Relaxed point defects in InCdNaBr2I2 (Pnma)

Each is one defect in a periodic cell, named by the atoms that it adds and removes. Nearby atoms may have rearranged, and its site needn't be the most stable one. Unless it was free, the lattice is the bulk crystal's, which may come from another functional.

Br in place of one Na atom (Br25Cd12I24In12Na11, charge -2), relaxed in r2SCAN:
84
Lattice="0 -12.8089 0 -13.2577 0 0 0 0 -16.5703" pbc="T T T"
I -4.875 -11.713 -16.105
I -4.902 -7.448 -16.119
I -4.913 -3.144 -16.124
Br -0.939 -11.657 -15.162
Na -12.067 -9.559 -15.111
Br -0.988 -7.515 -15.066
Na -12.12 -1.015 -15.056
Cd -7.759 -11.69 -14.951
Cd -7.782 -7.405 -15.001
Na -12.182 -5.283 -14.994
Br -1.019 -3.125 -15.042
Cd -7.779 -3.148 -14.936
Br -10.349 -7.387 -14.057
Br -10.339 -3.154 -13.976
Br -10.308 -11.693 -13.929
In -2.841 -9.59 -13.752
In -2.94 -5.281 -13.614
In -2.881 -0.974 -13.619
I -6.811 -9.485 -13.181
I -6.829 -5.27 -13.101
I -6.807 -1.015 -13.117
I -0.132 -9.566 -11.76
I -0.087 -5.334 -11.771
I -0.059 -0.987 -11.802
In -9.519 -9.376 -11.222
Br -3.503 -3.149 -11.204
In -9.522 -0.907 -11.18
In -9.452 -5.267 -11.091
Br -3.684 -7.367 -10.94
Br -3.643 -11.732 -10.79
Br -7.706 -11.48 -10.215
Cd -1.024 -3.144 -9.98
Cd -0.994 -11.68 -9.913
Na -5.501 -9.499 -9.908
Cd -1.125 -7.46 -9.95
Br -7.591 -7.38 -9.784
Br -7.653 -3.162 -9.773
Na -5.768 -0.81 -9.584
Na -5.285 -4.973 -9.483
I -11.35 -11.639 -8.57
I -11.494 -7.42 -8.558
I -11.458 -3.207 -8.597
I -1.783 -5.303 -8.018
I -1.54 -0.998 -7.964
I -1.728 -9.568 -7.901
Br -4.66 -2.585 -7.586
Br -5.608 -9.462 -6.978
Br -7.067 -0.06 -7.023
Na -8.038 -7.729 -6.88
Br -6.009 -5.7 -6.751
Na -7.525 -2.903 -6.764
Cd -12.173 -1.011 -6.585
Cd -12.208 -9.575 -6.536
Cd -12.154 -5.29 -6.522
In -4.534 -12.248 -6.007
In -3.915 -7.608 -5.52
Br -9.644 -5.332 -5.541
Br -9.756 -9.526 -5.365
In -3.684 -4.097 -5.322
Br -9.893 -1.262 -5.223
I -13.246 -11.711 -4.775
I -13.236 -7.407 -4.757
I -0.046 -3.219 -4.775
I -6.411 -3.148 -3.493
I -6.483 -11.694 -3.379
I -6.453 -7.47 -3.393
In -10.373 -11.764 -2.967
In -10.441 -7.447 -2.903
In -10.483 -3.246 -2.884
Br -2.907 -9.585 -2.537
Br -2.901 -1.08 -2.5
Br -2.91 -5.362 -2.235
Cd -5.448 -1.016 -1.653
Cd -5.442 -9.602 -1.611
Cd -5.523 -5.3 -1.596
Na -1.14 -11.735 -1.536
Br -12.294 -9.586 -1.427
Na -1.133 -7.519 -1.411
Na -1.15 -3.175 -1.406
Br -12.302 -1.069 -1.391
Br -12.372 -5.347 -1.286
I -8.425 -9.598 -0.412
I -8.376 -5.28 -0.437
I -8.391 -1.038 -0.405

Br in place of one Na atom (Br25Cd12I24In12Na11, charge -1, atomic moments summing to 0.7 μB), loosely relaxed in r2SCAN:
84
Lattice="0 -12.8089 0 -13.2577 0 0 0 0 -16.5703" pbc="T T T"
I -4.936 -11.649 -16.138
I -4.942 -7.506 -16.147
I -4.966 -3.173 -16.09
Br -0.994 -11.657 -15.158
Na -12.13 -9.55 -15.113
Br -1.002 -7.417 -15.142
Na -12.13 -5.28 -15.071
Br -1.013 -3.159 -15.149
Na -12.129 -1.014 -15.074
Cd -7.802 -11.668 -14.975
Cd -7.853 -7.453 -14.934
Cd -7.818 -3.153 -14.911
Br -10.348 -11.685 -13.988
Br -10.399 -7.409 -13.982
Br -10.357 -3.158 -13.931
In -2.885 -5.301 -13.753
In -2.85 -0.993 -13.774
In -2.927 -9.557 -13.66
I -6.854 -9.518 -13.153
I -6.834 -0.983 -13.152
I -6.852 -5.315 -13.106
I -0.096 -1.02 -11.87
I -0.168 -5.297 -11.767
I -0.152 -9.496 -11.749
In -9.531 -0.894 -11.182
In -9.507 -9.513 -11.123
In -9.524 -5.29 -11.117
Br -3.673 -3.126 -11.052
Br -3.619 -11.614 -11.031
Br -3.729 -7.444 -10.942
Na -5.499 -0.916 -10.07
Cd -1.012 -11.674 -10.029
Br -7.681 -11.561 -10.008
Na -5.522 -5.247 -9.979
Cd -1.126 -3.135 -10.016
Cd -1.193 -7.397 -9.896
Br -7.646 -3.08 -9.874
Na -5.485 -9.606 -9.701
Br -7.615 -7.437 -9.705
I -11.522 -3.157 -8.659
I -11.467 -11.644 -8.611
I -11.565 -7.395 -8.596
I -1.69 -0.937 -8.103
I -1.834 -5.253 -7.971
I -1.789 -9.563 -7.908
Br -5.934 -0.508 -7.308
Br -6.178 -5.131 -7.118
Na -7.762 -2.651 -6.958
Br -5.613 -9.311 -6.768
Na -7.975 -7.503 -6.767
Cd -12.238 -9.557 -6.574
Cd -12.211 -5.274 -6.601
Cd -12.16 -1.008 -6.632
In -3.921 -12.312 -5.609
Br -9.693 -5.314 -5.556
Br -3.383 -2.631 -5.565
Br -9.712 -1.059 -5.459
Br -9.777 -9.468 -5.44
In -3.712 -7.91 -5.279
In -4.298 -4.979 -5.075
I -13.226 -11.72 -4.809
I -0.041 -7.392 -4.788
I -13.089 -3.152 -4.796
I -6.496 -11.801 -3.49
I -6.541 -7.454 -3.416
I -6.512 -3.329 -3.415
In -10.368 -11.706 -3.018
In -10.462 -7.406 -2.964
In -10.391 -3.161 -2.978
Br -3.049 -9.481 -2.703
Br -3 -5.261 -2.31
Br -2.929 -0.946 -2.267
Cd -5.613 -9.667 -1.674
Cd -5.527 -1.052 -1.629
Na -1.09 -11.671 -1.523
Na -1.129 -7.421 -1.481
Na -1.117 -3.091 -1.519
Br -12.363 -9.542 -1.447
Cd -5.643 -5.355 -1.44
Br -12.367 -5.265 -1.396
Br -12.274 -1.008 -1.412
I -8.465 -9.578 -0.431
I -8.385 -1.048 -0.423
I -8.481 -5.327 -0.339

Br in place of one Cd atom (Br25Cd11I24In12Na12, charge +1), relaxed in r2SCAN:
84
Lattice="0 -12.8089 0 -13.2577 0 0 0 0 -16.5703" pbc="T T T"
I -4.42 -11.682 -16.518
I -4.913 -7.534 -16.371
I -4.689 -3.122 -16.271
Br -7.923 -11.652 -15.532
Br -0.877 -11.681 -15.053
Br -0.956 -7.476 -15.112
Cd -8.042 -7.28 -15.103
Br -0.854 -3.303 -15.145
Na -12.075 -5.287 -14.876
Na -12.097 -1.028 -14.89
Na -12.064 -9.673 -14.799
Cd -7.585 -3.176 -14.683
Br -10.443 -7.413 -13.926
Br -10.21 -3.146 -13.916
In -2.833 -9.664 -13.776
I -7.153 -9.698 -13.738
In -2.804 -5.315 -13.695
In -3.014 -1.08 -13.481
Br -10.624 -11.745 -13.241
I -6.716 -5.534 -13.126
I -6.565 -1.164 -13.004
I -0.079 -5.39 -11.686
I -0.108 -1.124 -11.671
I -0.171 -9.571 -11.632
In -9.446 -1.087 -11.343
In -9.638 -9.713 -11.236
In -9.327 -5.397 -10.977
Br -3.634 -11.802 -10.927
Br -3.725 -7.502 -10.928
Br -3.586 -3.253 -10.913
Cd -1.086 -11.792 -9.925
Cd -1.223 -7.464 -9.922
Cd -1.046 -3.24 -9.897
Na -5.512 -1.167 -9.904
Br -7.53 -11.701 -9.841
Na -5.46 -9.615 -9.752
Na -5.422 -5.365 -9.802
Br -7.503 -7.462 -9.66
Br -7.521 -3.345 -9.624
I -11.392 -3.186 -8.613
I -11.371 -11.68 -8.548
I -11.385 -7.519 -8.407
I -1.798 -9.64 -7.878
I -1.663 -5.37 -7.856
I -1.678 -1.082 -7.854
Na -7.648 -11.892 -6.94
Br -5.591 -5.314 -6.882
Br -5.595 -1.106 -6.945
Br -5.787 -9.592 -6.838
Na -7.729 -7.33 -6.735
Na -7.706 -3.206 -6.73
Cd -12.303 -9.641 -6.576
Cd -12.016 -5.268 -6.628
Cd -12.107 -1.075 -6.629
In -3.775 -7.455 -5.556
Br -9.539 -1.025 -5.568
In -3.779 -11.753 -5.512
In -3.673 -3.223 -5.491
Br -9.535 -5.266 -5.426
Br -9.907 -9.226 -4.858
I -13.114 -11.79 -4.77
I -13.25 -7.415 -4.695
I -13.024 -3.229 -4.744
I -6.333 -7.347 -3.577
I -6.564 -11.645 -3.474
I -6.406 -3.118 -3.508
In -10.177 -3.189 -3.085
Br -2.812 -9.577 -3.006
Br -2.94 -1.088 -2.974
In -11.111 -8.032 -2.763
In -10.43 -12.066 -2.732
Br -2.822 -5.261 -2.68
Cd -5.254 -9.579 -1.9
Cd -5.387 -5.255 -1.688
Cd -5.4 -0.971 -1.71
Br -11.851 -5.817 -1.554
Na -1.454 -11.899 -1.401
Br -12.633 -9.69 -1.402
Na -1.399 -3.029 -1.409
Na -1.551 -7.485 -1.344
Br -12.4 -1.101 -1.308
I -8.972 -8.883 -1.091
I -8.336 -1.077 -0.451
I -8.249 -5.034 -0.36

Br in place of one Cd atom (Br25Cd11I24In12Na12, charge -1), loosely relaxed in r2SCAN:
84
Lattice="0 -12.8089 0 -13.2577 0 0 0 0 -16.5703" pbc="T T T"
I -4.813 -11.734 -16.293
I -4.789 -7.462 -16.214
I -4.782 -3.184 -16.219
Br -9.536 -12.651 -15.421
Br -0.934 -11.739 -15.155
Br -0.956 -7.454 -15.137
Br -0.935 -3.225 -15.133
Na -12.148 -9.532 -15.021
Na -12.069 -5.346 -15.004
Na -12.177 -1.121 -15.005
Cd -7.686 -7.673 -14.872
Cd -7.619 -3.317 -14.731
Br -10.265 -7.465 -13.936
Br -10.237 -3.284 -13.904
In -2.93 -9.622 -13.738
In -2.847 -5.324 -13.679
In -2.934 -1.037 -13.719
Br -10.646 -11.432 -13.341
I -6.764 -9.707 -13.083
I -6.697 -1.17 -13.117
I -6.687 -5.487 -13.034
I -0.216 -9.565 -11.724
I -0.119 -5.344 -11.729
I -0.167 -1.079 -11.741
In -9.33 -9.539 -11.189
In -9.322 -1.12 -11.239
In -9.404 -5.391 -11.117
Br -3.66 -11.752 -10.956
Br -3.647 -7.45 -10.931
Br -3.639 -3.221 -10.925
Cd -1.118 -11.736 -9.935
Na -5.52 -9.582 -9.947
Cd -1.122 -7.459 -9.913
Cd -1.095 -3.198 -9.931
Na -5.491 -1.097 -9.91
Na -5.429 -5.332 -9.758
Br -7.578 -11.762 -9.705
Br -7.571 -3.251 -9.659
Br -7.534 -7.403 -9.575
I -11.498 -11.723 -8.668
I -11.5 -3.192 -8.662
I -11.516 -7.47 -8.648
I -1.741 -9.6 -7.903
I -1.753 -5.33 -7.91
I -1.744 -1.058 -7.904
Br -5.652 -9.586 -6.919
Br -5.67 -1.051 -6.927
Na -7.789 -11.717 -6.766
Br -5.645 -5.259 -6.823
Na -7.751 -7.443 -6.679
Na -7.802 -3.168 -6.748
Cd -12.111 -9.606 -6.615
Cd -12.123 -5.34 -6.639
Cd -12.119 -1.045 -6.633
Br -9.572 -5.313 -5.665
Br -9.57 -9.585 -5.599
Br -9.585 -1.055 -5.611
In -3.793 -11.677 -5.518
In -3.795 -3.153 -5.473
In -3.732 -7.452 -5.399
I -13.073 -11.725 -4.792
I -13.101 -7.462 -4.814
I -13.137 -3.207 -4.845
I -6.431 -11.72 -3.539
I -6.42 -7.376 -3.511
I -6.44 -3.118 -3.411
In -10.475 -3.278 -2.88
In -10.315 -7.476 -2.791
Br -2.805 -1.075 -2.772
In -10.403 -11.724 -2.728
Br -2.993 -9.541 -2.732
Br -2.951 -5.306 -2.692
Cd -5.261 -0.961 -1.691
Cd -5.554 -9.596 -1.639
Cd -5.48 -5.318 -1.606
Na -1.239 -11.691 -1.504
Na -1.195 -7.449 -1.514
Na -1.156 -3.226 -1.498
Br -12.313 -9.586 -1.393
Br -12.306 -5.346 -1.363
Br -12.305 -1.1 -1.426
I -8.325 -1.32 -0.702
I -8.326 -9.465 -0.529
I -8.269 -5.334 -0.268

Br in place of one Cd atom (Br25Cd11I24In12Na12, charge -3), relaxed in r2SCAN:
84
Lattice="0 -12.8089 0 -13.2577 0 0 0 0 -16.5703" pbc="T T T"
I -4.719 -11.749 -16.299
I -4.708 -7.453 -16.246
I -4.682 -3.265 -16.239
Br -10.655 -11.794 -15.908
Br -0.946 -7.451 -15.144
Na -12.043 -5.355 -15.055
Br -0.95 -3.284 -15.118
Na -12.206 -1.122 -15.064
Br -1.073 -11.754 -15.035
Na -12.155 -9.631 -15.04
Cd -7.698 -7.588 -14.893
Cd -7.709 -3.076 -14.848
Br -10.312 -7.52 -14.062
Br -10.317 -3.173 -14.035
In -2.832 -5.378 -13.753
In -3.042 -9.632 -13.727
In -3.053 -1.076 -13.709
I -6.752 -5.332 -13.151
I -6.733 -9.594 -13.076
I -6.725 -1.043 -13.073
Br -10.445 -11.687 -12.559
I -0.235 -9.56 -11.764
I -0.101 -5.346 -11.77
I -0.209 -1.108 -11.774
In -9.427 -9.455 -11.191
In -9.437 -1.119 -11.178
Br -3.653 -11.744 -10.977
In -9.251 -5.353 -10.952
Br -3.663 -7.457 -10.935
Br -3.652 -3.208 -10.946
Cd -1.075 -11.744 -9.965
Na -5.569 -1.089 -9.957
Na -5.55 -9.569 -9.948
Cd -1.116 -7.458 -9.929
Cd -1.098 -3.215 -9.945
Br -7.581 -11.721 -9.668
Na -5.269 -5.321 -9.688
Br -7.394 -7.281 -9.516
Br -7.42 -3.376 -9.535
I -11.49 -11.74 -8.687
I -11.494 -7.46 -8.661
I -11.489 -3.212 -8.672
I -1.735 -9.625 -7.913
I -1.773 -5.331 -7.931
I -1.727 -1.053 -7.919
Br -5.593 -9.62 -6.931
Br -5.597 -1.065 -6.943
Br -5.511 -5.334 -6.777
Na -7.76 -11.742 -6.747
Na -7.68 -7.457 -6.666
Na -7.683 -3.219 -6.672
Cd -12.074 -9.641 -6.598
Cd -12.032 -5.335 -6.648
Cd -12.075 -1.032 -6.613
Br -9.509 -9.568 -5.701
Br -9.488 -5.336 -5.661
Br -9.512 -1.109 -5.717
In -3.745 -11.749 -5.466
In -3.68 -7.52 -5.455
In -3.688 -3.163 -5.459
I -13.083 -7.447 -4.853
I -13.079 -3.228 -4.863
I -13.063 -11.747 -4.815
I -6.438 -11.765 -3.586
I -6.361 -7.456 -3.573
I -6.36 -3.241 -3.574
Br -2.946 -9.597 -2.757
In -10.362 -7.543 -2.774
Br -2.929 -5.358 -2.757
In -10.385 -3.147 -2.779
Br -2.944 -1.104 -2.756
In -10.317 -11.771 -2.113
Cd -5.486 -9.657 -1.667
Cd -5.506 -5.346 -1.655
Cd -5.466 -1.057 -1.653
Br -12.457 -9.453 -1.504
Na -1.238 -7.418 -1.512
Na -1.276 -3.303 -1.47
Br -12.495 -1.271 -1.51
Na -1.265 -11.757 -1.42
Br -12.286 -5.347 -1.406
I -8.184 -9.44 -0.561
I -8.154 -1.283 -0.547
I -8.279 -5.342 -0.377

Br in place of one Cd atom (Br25Cd11I24In12Na12, charge +2, atomic moments summing to 0.7 μB), loosely relaxed in r2SCAN:
84
Lattice="0 -12.8089 0 -13.2577 0 0 0 0 -16.5703" pbc="T T T"
I -4.388 -11.694 -16.52
I -5.029 -7.561 -16.381
I -4.715 -3.171 -16.264
Br -7.927 -11.631 -15.431
Br -1.06 -7.464 -15.126
Cd -8.003 -7.315 -15.148
Br -0.804 -3.242 -15.147
Br -0.741 -11.738 -15.006
Na -12.181 -9.498 -14.915
Na -12.176 -5.373 -14.893
Na -11.981 -1.099 -14.852
Cd -7.432 -3.189 -14.778
Br -10.419 -7.405 -13.925
In -2.873 -9.693 -13.692
Br -9.996 -3.071 -13.655
In -2.733 -1.058 -13.678
I -7.175 -9.674 -13.639
In -2.866 -5.291 -13.596
I -6.704 -5.524 -13.144
I -6.396 -1.151 -13.033
Br -10.43 -12.018 -12.89
I -0.122 -9.598 -11.667
I -0.068 -5.368 -11.679
I -0.131 -1.126 -11.635
In -8.921 -1.083 -11.503
In -9.664 -9.634 -11.077
In -9.425 -5.445 -11.101
Br -3.664 -7.507 -11.01
Br -3.637 -11.738 -10.922
Br -3.597 -3.296 -10.896
Br -7.604 -11.84 -9.876
Cd -1.093 -11.764 -9.895
Cd -1.16 -7.464 -9.933
Na -5.446 -5.386 -9.902
Cd -1.075 -3.242 -9.853
Na -5.423 -9.608 -9.794
Br -7.611 -3.182 -9.787
Na -5.312 -1.152 -9.81
Br -7.49 -7.504 -9.75
I -11.425 -3.141 -8.629
I -11.399 -11.649 -8.509
I -11.373 -7.51 -8.402
I -1.801 -9.603 -7.892
I -1.657 -5.373 -7.861
I -1.716 -1.07 -7.847
Br -5.696 -5.262 -7.001
Na -7.701 -11.903 -6.887
Br -5.862 -9.615 -6.895
Br -5.655 -1.115 -6.917
Na -7.764 -7.315 -6.819
Na -7.791 -3.178 -6.817
Cd -12.334 -9.621 -6.551
Cd -12.031 -5.232 -6.634
Cd -12.145 -1.06 -6.603
In -3.859 -7.43 -5.576
In -3.799 -11.739 -5.5
Br -9.556 -5.249 -5.452
In -3.731 -3.241 -5.51
Br -9.566 -1.024 -5.549
Br -9.927 -9.225 -4.852
I -13.139 -11.765 -4.749
I -13.25 -7.412 -4.676
I -13.055 -3.214 -4.74
I -6.413 -7.35 -3.593
I -6.459 -3.112 -3.475
I -6.597 -11.663 -3.442
In -10.164 -3.199 -3.093
Br -2.878 -9.566 -3.03
Br -2.934 -1.115 -2.965
In -10.432 -12.081 -2.732
In -11.142 -8.032 -2.74
Br -2.882 -5.276 -2.659
Cd -5.305 -9.587 -1.912
Cd -5.451 -5.278 -1.725
Cd -5.376 -0.977 -1.72
Br -11.898 -5.824 -1.519
Na -1.311 -3.074 -1.464
Na -1.441 -11.938 -1.398
Br -12.693 -9.693 -1.398
Na -1.579 -7.501 -1.39
Br -12.368 -1.106 -1.279
I -9.049 -8.888 -1.06
I -8.33 -1.05 -0.38
I -8.313 -5.01 -0.349

Br in place of one Cd atom (Br25Cd11I24In12Na12, charge -2, atomic moments summing to 0.7 μB), relaxed in r2SCAN:
84
Lattice="0 -12.8089 0 -13.2577 0 0 0 0 -16.5703" pbc="T T T"
I -4.729 -11.765 -16.337
I -4.733 -7.449 -16.258
I -4.723 -3.26 -16.24
Br -10.623 -11.909 -15.653
Na -12.297 -1.225 -15.154
Br -1.087 -11.742 -15.062
Br -0.928 -7.488 -15.132
Na -12.055 -5.387 -15.051
Br -0.985 -3.34 -15.143
Cd -7.694 -7.503 -14.956
Na -12.115 -9.659 -14.94
Cd -7.664 -3.063 -14.88
Br -10.282 -3.195 -13.959
Br -10.234 -7.485 -13.89
In -2.935 -9.624 -13.833
In -2.853 -5.398 -13.746
In -3.053 -1.067 -13.694
I -6.617 -9.548 -13.08
I -6.747 -5.318 -13.143
I -6.763 -0.997 -13.077
Br -10.346 -11.273 -12.348
I -0.335 -9.56 -11.769
I -0.112 -5.344 -11.781
I -0.153 -1.063 -11.811
In -9.468 -1.113 -11.279
In -9.462 -5.246 -11.203
In -8.806 -9.503 -11.131
Br -3.665 -11.79 -10.965
Br -3.604 -3.207 -10.971
Br -3.683 -7.397 -10.894
Cd -1.04 -3.196 -9.964
Na -5.508 -1.131 -9.969
Cd -1.087 -11.753 -9.946
Cd -1.123 -7.449 -9.896
Na -5.377 -5.276 -9.819
Na -5.223 -9.565 -9.712
Br -7.512 -3.307 -9.659
Br -7.533 -11.53 -9.646
Br -7.48 -7.399 -9.581
I -11.513 -11.76 -8.656
I -11.497 -7.531 -8.717
I -11.481 -3.214 -8.697
I -1.78 -9.638 -7.898
I -1.731 -5.321 -7.919
I -1.726 -1.081 -7.949
Br -5.649 -1.052 -7.006
Br -5.589 -5.353 -6.917
Br -5.611 -9.594 -6.838
Na -7.732 -3.226 -6.771
Na -7.717 -7.47 -6.658
Cd -12.059 -5.372 -6.692
Na -7.765 -11.738 -6.637
Cd -12.081 -9.663 -6.585
Cd -12.091 -1.032 -6.582
Br -9.522 -9.572 -5.697
Br -9.527 -5.347 -5.7
Br -9.525 -1.133 -5.712
In -3.75 -3.18 -5.535
In -3.718 -11.766 -5.415
In -3.693 -7.474 -5.43
I -13.08 -7.474 -4.866
I -13.088 -3.249 -4.889
I -13.064 -11.749 -4.79
I -6.474 -11.764 -3.577
I -6.403 -7.454 -3.555
I -6.387 -3.262 -3.61
Br -2.969 -9.591 -2.79
In -10.388 -7.591 -2.757
In -10.395 -3.178 -2.849
Br -2.971 -1.13 -2.795
Br -2.938 -5.368 -2.749
In -10.343 -11.801 -1.914
Cd -5.514 -9.659 -1.675
Cd -5.512 -5.339 -1.681
Cd -5.487 -1.072 -1.693
Na -1.305 -11.758 -1.463
Na -1.22 -7.443 -1.519
Na -1.269 -3.319 -1.516
Br -12.519 -1.259 -1.504
Br -12.448 -9.498 -1.396
Br -12.289 -5.37 -1.4
I -8.175 -1.31 -0.57
I -8.208 -9.462 -0.471
I -8.315 -5.33 -0.379

Br in place of one In atom (Br25Cd12I24In11Na12, charge -2), relaxed in r2SCAN:
84
Lattice="0 -12.8089 0 -13.2577 0 0 0 0 -16.5703" pbc="T T T"
I -4.958 -7.454 -16.076
I -4.959 -3.224 -16.076
I -4.987 -11.745 -16.042
Br -0.954 -11.743 -15.171
Na -12.077 -9.606 -15.067
Br -0.941 -7.455 -15.129
Na -12.078 -5.337 -15.061
Br -0.942 -3.224 -15.129
Na -12.079 -1.069 -15.067
Cd -7.788 -11.743 -14.895
Cd -7.776 -7.445 -14.92
Cd -7.777 -3.232 -14.921
Br -10.341 -11.743 -13.918
Br -10.333 -7.464 -13.922
Br -10.333 -3.213 -13.923
In -2.854 -9.603 -13.793
In -2.854 -1.074 -13.795
In -2.908 -5.339 -13.715
I -6.832 -9.599 -13.06
I -6.835 -5.339 -13.055
I -6.833 -1.08 -13.06
I -0.111 -9.58 -11.844
I -0.144 -5.338 -11.769
I -0.111 -1.098 -11.843
In -9.533 -5.339 -11.155
Br -3.649 -11.743 -11.079
In -9.51 -9.614 -11.126
In -9.51 -1.061 -11.122
Br -3.67 -7.455 -11.031
Br -3.67 -3.223 -11.031
Cd -1.081 -11.743 -10.076
Cd -1.132 -7.45 -9.953
Cd -1.134 -3.227 -9.954
Na -5.492 -9.607 -9.948
Br -7.675 -7.453 -9.857
Br -7.676 -3.227 -9.86
Na -5.493 -1.068 -9.95
Br -7.641 -11.742 -9.799
Na -5.488 -5.339 -9.768
I -11.454 -11.743 -8.681
I -11.471 -7.457 -8.659
I -11.472 -3.218 -8.659
I -1.701 -9.624 -8.077
I -1.704 -1.054 -8.076
I -1.79 -5.338 -7.92
Br -5.9 -9.508 -7.145
Br -5.9 -1.169 -7.146
Br -5.799 -5.34 -6.969
Na -7.765 -7.373 -6.851
Na -7.766 -3.305 -6.855
Na -7.608 -11.743 -6.713
Cd -12.087 -9.597 -6.642
Cd -12.239 -5.338 -6.634
Cd -12.086 -1.078 -6.641
Br -9.553 -9.587 -5.602
Br -9.688 -5.338 -5.59
Br -9.553 -1.09 -5.601
Br -3.371 -11.742 -5.354
In -3.654 -8.849 -5.326
In -3.655 -1.828 -5.328
I -12.97 -11.742 -4.823
I -13.153 -7.499 -4.823
I -13.153 -3.177 -4.824
I -6.437 -7.488 -3.421
I -6.438 -3.188 -3.423
I -6.559 -11.743 -3.34
In -10.271 -11.743 -2.916
In -10.374 -7.479 -2.915
In -10.375 -3.197 -2.912
Br -2.861 -5.342 -2.395
Br -2.913 -9.595 -2.116
Br -2.912 -1.086 -2.115
Cd -5.44 -5.338 -1.699
Cd -5.564 -9.616 -1.594
Cd -5.563 -1.063 -1.595
Na -1.082 -11.742 -1.539
Na -1.111 -7.45 -1.462
Na -1.11 -3.236 -1.462
Br -12.259 -9.593 -1.42
Br -12.25 -5.34 -1.42
Br -12.261 -1.085 -1.42
I -8.43 -5.339 -0.394
I -8.458 -9.59 -0.334
I -8.458 -1.086 -0.335

Br in place of one In atom (Br25Cd12I24In11Na12, charge -4), relaxed in r2SCAN:
84
Lattice="0 -12.8089 0 -13.2577 0 0 0 0 -16.5703" pbc="T T T"
I -4.947 -3.222 -16.056
I -4.98 -11.721 -15.989
I -4.952 -7.464 -16.029
Br -0.989 -11.741 -15.228
Br -0.969 -7.457 -15.184
Na -12.12 -9.607 -15.105
Br -1.027 -3.229 -15.144
Na -12.141 -5.336 -15.007
Na -12.16 -1.082 -15.004
Cd -7.809 -11.738 -14.874
Cd -7.802 -7.449 -14.901
Cd -7.796 -3.231 -14.904
Br -10.383 -3.212 -13.998
Br -10.372 -11.744 -13.924
Br -10.366 -7.461 -13.924
In -2.867 -9.597 -13.813
In -2.934 -1.061 -13.809
In -2.991 -5.327 -13.747
I -6.841 -5.33 -13.054
I -6.834 -1.078 -13.055
I -6.885 -9.596 -13.026
I -0.119 -9.587 -11.934
I -0.249 -5.294 -11.874
I -0.205 -1.121 -11.92
Br -3.673 -11.784 -11.198
Br -3.701 -7.399 -11.152
In -9.67 -5.262 -11.119
Br -3.731 -3.22 -11.085
In -9.643 -1.112 -11.085
In -9.582 -9.608 -10.971
Cd -1.068 -11.727 -10.086
Na -5.423 -9.597 -9.959
Cd -1.122 -7.439 -9.991
Cd -1.175 -3.228 -9.956
Na -5.535 -1.074 -9.953
Br -7.667 -11.751 -9.76
Br -7.726 -7.426 -9.82
Na -5.536 -5.335 -9.776
Br -7.678 -3.219 -9.778
I -11.53 -7.198 -8.956
I -11.493 -11.965 -8.921
I -11.544 -3.206 -8.678
I -1.927 -9.602 -8.277
I -1.8 -1.052 -8.136
I -1.885 -5.325 -7.982
Br -5.858 -9.507 -7.169
Br -5.831 -1.166 -7.123
Br -5.774 -5.377 -6.957
Na -7.747 -7.426 -6.76
Na -7.72 -3.314 -6.812
Na -7.539 -11.734 -6.624
Cd -11.853 -9.55 -6.614
Cd -12.264 -5.443 -6.643
Cd -12.027 -1 -6.634
Br -9.654 -5.404 -5.686
Br -9.453 -1.089 -5.684
Br -3.318 -11.706 -5.361
In -3.538 -8.827 -5.377
In -3.561 -1.786 -5.303
Br -9.09 -9.675 -5.029
I -13.107 -3.185 -4.875
I -12.955 -11.971 -4.625
I -0.065 -7.257 -4.644
I -6.355 -7.486 -3.392
I -6.417 -3.196 -3.437
I -6.443 -11.783 -3.281
In -10.399 -7.507 -3.109
In -10.192 -11.755 -3.018
In -10.458 -3.18 -2.827
Br -2.858 -5.326 -2.33
Br -2.853 -9.59 -2.103
Br -2.868 -1.09 -2.088
Cd -5.441 -5.33 -1.67
Na -0.982 -11.772 -1.623
Cd -5.502 -9.613 -1.565
Cd -5.524 -1.095 -1.561
Na -1.015 -7.419 -1.521
Na -1.076 -3.25 -1.467
Br -12.207 -9.603 -1.439
Br -12.209 -5.251 -1.309
Br -12.236 -1.202 -1.285
I -8.402 -5.345 -0.396
I -8.447 -9.593 -0.331
I -8.433 -1.093 -0.31
